Relaxed crystal structures

Ag2CdSiTe2Se2 (C2), relaxed in HSE06+D3:
{"group": "C2", "cell": {"a": 13.441, "b": 5.973, "c": 5.941, "beta": 114.75}, "sites": [["Ag", "4c", 0.2494, 0, 0.2848], ["Cd", "2a", 0, 0.5287, 0], ["Si", "2b", 0, 0.0466, 0.5], ["Te", "4c", 0.1271, 0.8014, 0.8398], ["Se", "4c", 0.1099, 0.25, 0.3737]]}

CdAlSbTe (Pmm2), relaxed in HSE06+D3:
{"group": "Pmm2", "cell": {"a": 4.364, "b": 4.448, "c": 6.305}, "sites": [["Cd", "1a", 0, 0, 0], ["Sb", "1b", 0, 0.5, 0.2485], ["Al", "1d", 0.5, 0.5, 0.4726], ["Te", "1c", 0.5, 0, 0.7135]]}

AgIn3As2Te2 (C2), relaxed in HSE06+D3:
{"group": "C2", "cell": {"a": 13.747, "b": 6.223, "c": 6.201, "beta": 116.09}, "sites": [["In", "4c", 0.2493, 0, 0.2885], ["Ag", "2a", 0, 0.4977, 0], ["In", "2b", 0, 0.056, 0.5], ["Te", "4c", 0.1244, 0.7631, 0.8667], ["As", "4c", 0.1212, 0.2677, 0.3561]]}

Ag2CdGeTe3Se (Cm), relaxed in HSE06+D3:
{"group": "Cm", "cell": {"a": 8.606, "b": 8.743, "c": 7.493, "beta": 124.24}, "sites": [["Ag", "4b", 0, 0.2334, 0], ["Cd", "2a", 0.5071, 0, 0.4773], ["Ge", "2a", 0.0174, 0, 0.4812], ["Te", "2a", 0.6545, 0, 0.2234], ["Te", "4b", 0.1214, 0.234, 0.7303], ["Se", "2a", 0.1301, 0, 0.2561]]}

Ag2CdGeTe2Se2 (C2), relaxed in HSE06+D3:
{"group": "C2", "cell": {"a": 13.561, "b": 6.025, "c": 6.005, "beta": 115.05}, "sites": [["Ag", "4c", 0.2498, 0, 0.2851], ["Cd", "2a", 0, 0.5236, 0], ["Ge", "2b", 0, 0.0423, 0.5], ["Te", "4c", 0.1294, 0.7924, 0.8492], ["Se", "4c", 0.1135, 0.2531, 0.3716]]}

RbAg3Te2 (C2/m), relaxed in HSE06+D3:
{"group": "C2/m", "cell": {"a": 17.162, "b": 4.509, "c": 9, "beta": 113.52}, "sites": [["Rb", "4i", 0.1366, 0, 0.0477], ["Ag", "4i", 0.0588, 0, 0.4069], ["Ag", "4i", 0.3089, 0, 0.5425], ["Ag", "4i", 0.4125, 0, 0.3656], ["Te", "4i", 0.2021, 0, 0.7055], ["Te", "4i", 0.4791, 0, 0.786]]}
